Relaxed surfaces of Sb3Se2 (R-3m)

Miller indices refer to the conventional cell with roughly a = 4.2 Å, c = 28.2 Å. A slab's termination, or an adsorbate's site, needn't be the most stable one. Unless it was free, the lattice is the bulk crystal's, which may come from another functional.

A (0001) slab (3 Sb and 2 Se atoms), relaxed in RPBE with the first atom held:
5
Lattice="4.0863 0 0 -2.0431 3.5388 0 0 0 21.575" pbc="T T F"
Se 0 2.359 10.482
Se 0 0 7.119
Sb 2.043 1.18 8.721
Sb 0 0 12.731
Sb 2.043 1.18 14.416

A (0001) slab with O added as an adsorbate (1 O, 9 Sb and 6 Se atoms), relaxed in RPBE with the first 9 atoms held:
16
Lattice="0 7.0776 0 -6.1294 3.5388 0 0 0 21.575" pbc="T T F"
Se 0 0 5.869
Se -2.043 3.539 5.869
Se -4.086 7.078 5.869
Sb -2.043 1.18 7.471
Sb -4.086 4.718 7.471
Sb 0 4.718 7.471
Se -4.086 2.359 9.232
Se 0 2.359 9.232
Se -2.043 5.898 9.232
Sb -2.043 3.075 11.168
Sb -4.018 6.578 11.44
Sb -0.068 6.578 11.44
Sb -2.043 7.943 13.045
Sb -3.908 4.359 13.283
Sb -0.179 4.359 13.283
O -2.043 4.403 14.11

A (0001) slab with O added as an adsorbate (1 O, 9 Sb and 6 Se atoms), relaxed in RPBE with the first 9 atoms held:
16
Lattice="0 7.0776 0 -6.1294 3.5388 0 0 0 21.575" pbc="T T F"
Se 0 0 5.869
Se -2.043 3.539 5.869
Se -4.086 7.078 5.869
Sb -2.043 1.18 7.471
Sb -4.086 4.718 7.471
Sb 0 4.718 7.471
Se -4.086 2.359 9.232
Se 0 2.359 9.232
Se -2.043 5.898 9.232
Sb -1.839 3.419 11.414
Sb -0.208 6.957 11.415
Sb -4.088 7.314 11.414
Sb -4.088 4.717 12.842
Sb -0.001 4.718 13.246
Sb -2.044 8.257 13.246
O -4.088 4.717 14.704

A (0001) slab with O added as an adsorbate (1 O, 9 Sb and 6 Se atoms), relaxed in RPBE with the first 9 atoms held:
16
Lattice="0 7.0776 0 -6.1294 3.5388 0 0 0 21.575" pbc="T T F"
Se 0 0 5.869
Se -2.043 3.539 5.869
Se -4.086 7.078 5.869
Sb -2.043 1.18 7.471
Sb -4.086 4.718 7.471
Sb 0 4.718 7.471
Se -4.086 2.359 9.232
Se 0 2.359 9.232
Se -2.043 5.898 9.232
Sb -0.08 0.046 10.571
Sb -1.404 3.606 12.795
Sb -3.825 6.491 12.795
Sb -1.259 0.727 13.502
O -4.8 2.771 13.657
Sb -3.581 4.133 14.621
Sb -5.37 8.112 14.621

A (0001) slab (9 Sb and 6 Se atoms), relaxed in RPBE with the first 9 atoms held:
15
Lattice="0 7.0776 0 -6.1294 3.5388 0 0 0 21.575" pbc="T T F"
Se 0 0 5.869
Se -2.043 3.539 5.869
Se -4.086 7.078 5.869
Sb -2.043 1.18 7.471
Sb -4.086 4.718 7.471
Sb 0 4.718 7.471
Se -4.086 2.359 9.232
Se 0 2.359 9.232
Se -2.043 5.898 9.232
Sb -2.043 3.471 11.488
Sb -4.086 7.009 11.5
Sb 0 7.009 11.5
Sb -4.083 4.665 13.194
Sb -0.003 4.665 13.194
Sb -2.043 8.211 13.196

A (0001) slab with CO added as an adsorbate (1 C, 1 O, 9 Sb and 6 Se atoms), relaxed in RPBE with the first 6 atoms held:
17
Lattice="0 7.0776 0 -6.1294 3.5388 0 0 0 21.575" pbc="T T F"
Sb -2.043 1.18 5.909
Sb -4.086 4.718 5.909
Sb 0 4.718 5.909
Sb 0 0 7.593
Sb -2.043 3.539 7.593
Sb -4.086 7.078 7.593
Se -0.004 2.439 9.842
Se -1.974 5.85 9.842
Se -4.165 9.39 9.84
Sb -0.005 4.713 11.49
Sb -4.09 4.715 11.675
Sb -2.048 8.252 11.677
Se -0.005 0.203 13.23
Se -2.227 3.432 13.226
Se -3.912 6.966 13.231
C -4.085 9.365 17.468
O -4.44 3.012 18.273

A (0001) slab with CO added as an adsorbate (1 C, 1 O, 9 Sb and 6 Se atoms), relaxed in RPBE with the first 9 atoms held:
17
Lattice="0 7.0776 0 -6.1294 3.5388 0 0 0 21.575" pbc="T T F"
Se 0 0 5.869
Se -2.043 3.539 5.869
Se -4.086 7.078 5.869
Sb -2.043 1.18 7.471
Sb -4.086 4.718 7.471
Sb 0 4.718 7.471
Se -4.086 2.359 9.232
Se 0 2.359 9.232
Se -2.043 5.898 9.232
Sb -2.038 3.525 11.502
Sb -4.081 7.063 11.502
Sb -6.124 10.6 11.505
Sb -4.082 4.706 13.201
Sb -6.125 8.244 13.203
Sb -2.039 8.245 13.201
C -6.087 4.5 17.593
O -6.097 5.557 18.019

A (0001) slab with CO2H added as an adsorbate (1 C, 1 H, 2 O, 9 Sb and 6 Se atoms), relaxed in RPBE with the first 6 atoms held:
19
Lattice="0 7.0776 0 -6.1294 3.5388 0 0 0 21.575" pbc="T T F"
Sb -2.043 1.18 5.909
Sb -4.086 4.718 5.909
Sb 0 4.718 5.909
Sb 0 0 7.593
Sb -2.043 3.539 7.593
Sb -4.086 7.078 7.593
Se -2.159 5.933 10.027
Se -4.103 9.397 10.033
Se -0.127 2.399 10.057
Sb -2.213 8.344 11.587
Sb -4.049 4.792 11.822
Sb -0.077 4.584 11.863
Se -2.133 3.606 13.403
Se -4.231 7.006 13.425
Se -6.08 3.52 13.574
H -5.068 5.187 15.414
C -5.438 3.305 15.512
O -5.035 4.457 16.07
O -5.474 9.326 16.071

A (0001) slab with CO2H added as an adsorbate (1 C, 1 H, 2 O, 9 Sb and 6 Se atoms), relaxed in RPBE with the first 9 atoms held:
19
Lattice="0 7.0776 0 -6.1294 3.5388 0 0 0 21.575" pbc="T T F"
Se 0 0 5.869
Se -2.043 3.539 5.869
Se -4.086 7.078 5.869
Sb -2.043 1.18 7.471
Sb -4.086 4.718 7.471
Sb 0 4.718 7.471
Se -4.086 2.359 9.232
Se 0 2.359 9.232
Se -2.043 5.898 9.232
Sb -1.907 3.467 11.463
Sb -0.136 7.006 11.463
Sb -4.086 7.263 11.459
Sb -4.086 4.744 12.925
Sb -2.034 1.19 13.263
Sb -0.01 4.729 13.263
C -4.086 4.546 15.239
H -4.086 6.464 15.347
O -4.086 3.457 15.749
O -4.086 5.695 15.953

A (0001) slab (9 Sb and 6 Se atoms), relaxed in RPBE with the first 6 atoms held:
15
Lattice="0 7.0776 0 -6.1294 3.5388 0 0 0 21.575" pbc="T T F"
Sb -2.043 1.18 5.909
Sb -4.086 4.718 5.909
Sb 0 4.718 5.909
Sb 0 0 7.593
Sb -2.043 3.539 7.593
Sb -4.086 7.078 7.593
Se -0.108 2.336 9.842
Se -2.079 5.993 9.842
Se -4.05 9.408 9.844
Sb -2.082 8.272 11.497
Sb -4.128 4.732 11.674
Sb -0.04 4.736 11.664
Se -2.088 3.746 13.223
Se -4.291 6.999 13.222
Se -5.997 10.534 13.228

A (0 1 -1 23) slab (30 Sb and 20 Se atoms), relaxed in r2SCAN+rVV10 with the first 22 atoms held:
50
Lattice="4.0863 0 0 2.0431 28.7727 0 0 0 27.1882" pbc="T T F"
Sb 2.043 16.03 11.216
Sb 2.043 11.041 11.259
Se 4.086 2.476 11.8
Sb 2.043 26.254 11.827
Se 2.043 21.259 11.853
Sb 4.086 7.704 12.437
Sb 4.086 12.693 12.395
Se 4.086 17.922 13.031
Sb 4.086 22.917 13.005
Se 4.086 27.911 12.979
Sb 2.043 4.368 13.615
Sb 2.043 9.357 13.573
Se 2.043 14.585 14.21
Sb 2.043 19.58 14.183
Se 2.043 24.575 14.157
Sb 4.086 1.031 14.794
Sb 4.086 6.02 14.751
Se 4.086 21.238 15.335
Se 4.086 11.248 15.388
Sb 4.086 16.243 15.362
Sb 2.043 2.683 15.929
Sb 4.086 26.466 15.972
Se 4.086 5.525 7.226
Sb 4.086 21.111 7.987
Se 2.043 2.239 8.242
Sb 2.043 7.126 8.446
Sb 2.043 17.619 8.828
Sb 4.086 3.828 9.279
Sb 2.043 22.52 9.407
Se 2.043 27.878 9.578
Se 4.086 8.614 9.889
Sb 4.086 14.379 10.101
Sb 4.086 19.167 10.073
Se 2.043 5.494 10.464
Sb 2.043 0.764 10.651
Se 4.086 24.592 10.742
Se 2.043 17.905 16.446
Sb 2.043 12.96 16.537
Se 2.043 8.23 16.725
Sb 2.043 23.329 17.115
Sb 2.043 28.118 17.088
Se 4.086 5.11 17.3
Se 4.086 14.619 17.61
Sb 4.086 19.976 17.781
Sb 4.086 9.896 17.909
Sb 4.086 24.878 18.36
Sb 2.043 6.598 18.742
Se 2.043 11.486 18.946
Sb 2.043 21.385 19.201
Se 4.086 8.199 19.963

A (0 1 -1 11) slab (18 Sb and 12 Se atoms), relaxed in r2SCAN+rVV10 with the first 12 atoms held:
30
Lattice="4.0863 0 0 2.0431 16.129 0 0 0 27.8106" pbc="T T F"
Sb 2.043 0.942 11.646
Sb 2.043 9.962 11.947
Se 4.086 2.864 12.263
Se 4.086 12.302 13.13
Sb 2.043 5.203 13.446
Sb 2.043 14.224 13.748
Sb 4.086 7.115 14.049
Se 2.043 0.017 14.365
Se 2.043 9.455 15.232
Sb 4.086 2.356 15.548
Sb 4.086 11.377 15.85
Sb 2.043 4.268 16.151
Sb 4.086 13.819 7.285
Sb 2.043 15.666 8.059
Se 2.043 1.948 9.203
Sb 2.043 10.757 9.192
Sb 4.086 3.878 9.837
Sb 4.086 12.623 9.861
Se 2.043 5.599 10.715
Se 2.043 15.212 10.688
Sb 4.086 8.081 11.369
Se 2.043 13.347 16.307
Sb 4.086 15.659 17.05
Se 4.086 6.97 17.396
Sb 4.086 1.271 18.134
Sb 2.043 8.902 18.08
Se 4.086 10.815 18.552
Se 2.043 4.136 18.792
Sb 4.086 5.988 19.798
Se 2.043 7.815 20.551

A (0 1 -1 11) slab (18 Sb and 12 Se atoms), relaxed in r2SCAN+rVV10 with the first 10 atoms held:
30
Lattice="4.0863 0 0 2.0431 16.129 0 0 0 26.024" pbc="T T F"
Se 4.086 4.714 11.344
Sb 4.086 13.744 11.659
Sb 2.043 6.636 11.961
Sb 2.043 15.656 12.263
Se 4.086 8.557 12.578
Se 2.043 1.867 13.446
Sb 2.043 10.897 13.761
Sb 4.086 3.789 14.063
Sb 4.086 12.809 14.365
Se 2.043 5.711 14.68
Se 4.086 10.25 7.297
Sb 2.043 3.358 7.721
Sb 2.043 12.159 7.975
Sb 4.086 5.135 8.62
Se 4.086 13.948 8.949
Se 2.043 7.472 9.272
Sb 4.086 0.423 9.561
Sb 4.086 9.356 9.79
Sb 2.043 2.249 10.368
Se 2.043 11.251 10.414
Se 2.043 15.302 15.61
Sb 4.086 8.175 15.656
Sb 2.043 1.068 16.234
Sb 2.043 10.002 16.463
Se 4.086 2.952 16.752
Se 4.086 12.605 17.075
Sb 2.043 5.289 17.404
Sb 2.043 14.394 18.049
Sb 4.086 7.066 18.303
Se 2.043 0.174 18.727

A (0 1 -1 17) slab (21 Sb and 14 Se atoms), relaxed in r2SCAN+rVV10 with the first 15 atoms held:
35
Lattice="4.0863 0 0 2.0431 22.2241 0 0 0 25.3719" pbc="T T F"
Se 2.043 7.901 10.605
Sb 2.043 13.168 10.683
Sb 2.043 2.937 11.161
Sb 4.086 14.931 11.638
Se 4.086 20.198 11.716
Se 4.086 4.708 12.13
Sb 4.086 9.975 12.209
Sb 2.043 21.968 12.686
Sb 2.043 11.738 13.163
Se 2.043 17.005 13.242
Se 2.043 1.515 13.656
Sb 2.043 6.782 13.734
Sb 4.086 18.775 14.211
Sb 4.086 8.545 14.689
Se 4.086 13.812 14.767
Se 4.086 7.368 7.27
Sb 2.043 19.688 7.923
Sb 2.043 9.257 8.336
Se 2.043 4.256 8.767
Se 4.086 10.98 9.079
Sb 4.086 16.32 9.145
Sb 4.086 21.246 9.167
Sb 4.086 6.057 9.524
Se 4.086 1.266 10.218
Sb 2.043 17.987 10.233
Sb 4.086 3.726 15.139
Se 2.043 20.446 15.154
Sb 2.043 15.656 15.848
Sb 2.043 0.466 16.205
Sb 2.043 5.392 16.227
Se 2.043 10.732 16.293
Se 4.086 17.457 16.605
Sb 4.086 12.455 17.036
Sb 4.086 2.025 17.449
Se 2.043 14.345 18.101

A (0 1 -1 20) slab (24 Sb and 16 Se atoms), relaxed in r2SCAN+rVV10 with the first 20 atoms held:
40
Lattice="4.0863 0 0 0 25.463 0 0 0 25.8688" pbc="T T F"
Se 2.043 19.08 10.74
Sb 2.043 3.851 10.861
Sb 2.043 14.092 10.998
Sb 2.043 24.333 11.134
Se 2.043 9.104 11.255
Se 0 15.801 12.072
Sb 0 0.572 12.193
Sb 0 10.813 12.329
Sb 0 21.054 12.466
Se 0 5.825 12.587
Se 2.043 12.522 13.403
Sb 2.043 22.757 13.524
Sb 2.043 7.534 13.661
Sb 2.043 17.775 13.797
Se 2.043 2.546 13.918
Se 0 9.243 14.734
Sb 0 19.478 14.855
Sb 0 4.255 14.992
Sb 0 14.496 15.129
Se 0 24.73 15.25
Sb 0 8.844 7.419
Se 0 18.791 7.383
Sb 2.043 5.329 8.394
Sb 2.043 20.571 8.557
Se 2.043 15.552 8.686
Sb 2.043 10.31 8.795
Se 0 22.256 9.414
Sb 0 6.944 9.541
Sb 0 17.302 9.557
Sb 0 2.14 9.818
Se 0 12.488 9.94
Se 2.043 6.051 15.924
Sb 2.043 11.297 15.901
Sb 2.043 16.194 16.192
Sb 2.043 1.072 16.438
Se 2.043 21.503 16.54
Sb 0 12.718 17.338
Se 0 2.715 17.399
Sb 0 23.213 17.409
Se 2.043 24.938 18.577

A (0 1 -1 20) slab (48 Sb and 32 Se atoms), relaxed in r2SCAN+rVV10 with the first 30 atoms held:
80
Lattice="4.0863 0 0 0 50.9261 0 0 0 24.9314" pbc="T T F"
Se 2.043 20.615 10.877
Se 2.043 46.078 10.877
Sb 2.043 5.386 10.998
Sb 2.043 30.849 10.998
Sb 2.043 15.627 11.134
Sb 2.043 41.09 11.134
Sb 2.043 0.404 11.271
Sb 2.043 25.867 11.271
Se 2.043 10.639 11.392
Se 2.043 36.102 11.392
Se 0 17.336 12.208
Se 0 42.799 12.208
Sb 0 2.107 12.329
Sb 0 27.57 12.329
Sb 0 12.348 12.466
Sb 0 37.811 12.466
Sb 0 22.588 12.602
Sb 0 48.052 12.602
Se 0 7.36 12.723
Se 0 32.823 12.723
Se 2.043 14.057 13.54
Se 2.043 39.52 13.54
Sb 2.043 24.291 13.661
Sb 2.043 49.754 13.661
Sb 2.043 9.069 13.797
Sb 2.043 34.532 13.797
Sb 2.043 19.31 13.934
Sb 2.043 44.773 13.934
Se 2.043 4.081 14.055
Se 2.043 29.544 14.055
Se 0 45.688 7.42
Sb 0 50.634 7.418
Sb 0 10.374 7.532
Se 0 20.47 7.54
Sb 0 35.808 7.519
Se 2.043 1.345 7.928
Sb 2.043 6.81 8.5
Sb 2.043 47.232 8.472
Sb 2.043 32.325 8.557
Sb 2.043 22.011 8.683
Se 2.043 17.044 8.838
Se 2.043 42.489 8.823
Sb 2.043 11.827 8.934
Sb 2.043 37.283 8.908
Se 2.043 27.402 9.146
Sb 0 29.499 9.282
Sb 0 8.457 9.622
Se 0 49.272 9.582
Sb 0 34.001 9.702
Sb 0 18.795 9.765
Sb 0 44.18 9.8
Sb 0 3.67 9.965
Se 0 14.004 10.085
Se 0 39.436 10.105
Se 0 23.603 10.198
Se 0 26.556 14.733
Se 0 10.723 14.827
Se 0 36.155 14.846
Sb 0 46.489 14.967
Sb 0 5.979 15.131
Sb 0 16.157 15.229
Sb 0 31.364 15.167
Se 0 0.886 15.349
Sb 0 41.702 15.31
Sb 0 20.659 15.649
Se 2.043 22.756 15.786
Sb 2.043 12.876 16.023
Sb 2.043 38.331 15.998
Se 2.043 7.67 16.108
Se 2.043 33.115 16.094
Sb 2.043 28.147 16.249
Sb 2.043 17.834 16.375
Sb 2.043 43.348 16.431
Sb 2.043 2.926 16.459
Se 2.043 48.814 17.004
Sb 0 14.351 17.412
Se 0 29.689 17.392
Sb 0 39.785 17.4
Se 0 4.47 17.511
Sb 0 50.451 17.513

A (1 1 -2 21) slab (30 Sb and 20 Se atoms), relaxed in r2SCAN+rVV10 with the first 20 atoms held:
50
Lattice="7.0776 0 0 -1.1796 17.2141 0 0 0 27.1165" pbc="T T F"
Se 5.898 13.386 11.569
Sb 0 6.088 11.688
Sb 0 15.995 11.793
Sb 1.18 8.688 11.898
Se 2.359 1.39 12.017
Se 2.359 11.688 12.706
Sb 3.539 4.39 12.825
Sb 3.539 14.297 12.93
Sb 4.718 6.99 13.035
Se 4.718 16.906 13.154
Se 5.898 9.991 13.843
Sb 0 2.693 13.962
Sb 0 12.6 14.067
Sb 1.18 5.293 14.172
Se 1.18 15.209 14.291
Se 2.359 8.293 14.98
Sb 3.539 0.995 15.099
Sb 3.539 10.902 15.204
Sb 4.718 3.595 15.309
Se 4.718 13.511 15.428
Sb -0.731 12.549 7.309
Sb 3.906 10.861 7.962
Sb 4.875 14.064 9.146
Sb 0.149 9.342 9.324
Sb 1.355 11.946 9.263
Se -1.11 16.509 9.371
Sb 1.3 2.505 9.941
Se 2.82 4.537 10.169
Se 2.267 15.188 10.479
Sb 3.559 7.79 10.562
Sb 4.844 10.345 10.602
Sb 4.766 0.33 10.804
Se 6.2 2.99 11.383
Sb 5.771 16.412 16.087
Se 5.985 6.687 16.268
Sb -0.03 9.315 16.329
Se 1.032 11.902 16.492
Sb 1.195 1.736 16.589
Sb 2.156 14.837 16.837
Se 2.284 4.977 17.254
Sb 4.686 0.081 17.523
Sb 3.482 7.778 17.508
Se 4.718 10.198 17.688
Se 5.658 3.435 17.916
Sb -0.049 15.653 18.539
Sb 0.006 6.145 18.586
Se 1.126 8.589 18.815
Se 1.602 0.945 19.075
Sb 3.683 4.382 19.37
Se 4.59 6.737 19.965

A (1 1 -2 18) slab (27 Sb and 18 Se atoms), relaxed in r2SCAN+rVV10 with the first 20 atoms held:
45
Lattice="7.0776 0 0 2.3592 15.5582 0 0 0 26.274" pbc="T T F"
Sb 3.539 9.419 10.914
Sb 4.718 12.027 10.934
Se 5.898 15.079 11.52
Sb 4.718 2.139 11.553
Se 5.898 4.757 11.586
Sb 7.078 7.809 12.172
Sb 8.257 10.417 12.192
Sb 1.18 0.529 12.811
Se 2.359 3.148 12.844
Se 2.359 13.469 12.778
Sb 3.539 6.199 13.43
Sb 4.718 8.807 13.45
Se 5.898 11.859 14.036
Se 5.898 1.538 14.102
Sb 7.078 14.477 14.069
Sb 7.078 4.589 14.688
Sb 1.18 7.197 14.708
Se 2.359 10.249 15.295
Sb 3.539 12.867 15.327
Se 4.718 15.486 15.36
Sb 6.34 13.915 7.386
Sb 3.835 12.365 8.245
Sb 2.496 0.031 9.06
Se 3.609 2.495 9.109
Sb 4.844 5.721 9.436
Sb 8.391 13.625 9.431
Se 6.376 7.754 9.513
Sb 7.147 11.052 9.658
Se 6.988 1.26 10.296
Sb 1.246 3.636 10.458
Se 2.661 6.307 10.841
Sb 3.419 2.878 15.818
Sb 4.735 5.44 16.116
Se 5.78 8.627 16.529
Sb 6.923 11.395 16.564
Se 8.065 13.892 16.552
Sb 6.87 1.353 16.683
Sb 1.134 3.835 17.176
Se 2.067 7.153 17.355
Sb 3.412 9.834 17.698
Se 4.619 12.298 17.832
Sb 4.686 2.335 18.32
Se 5.161 4.88 18.661
Sb 7.159 8.201 18.714
Se 8.101 10.591 19.096
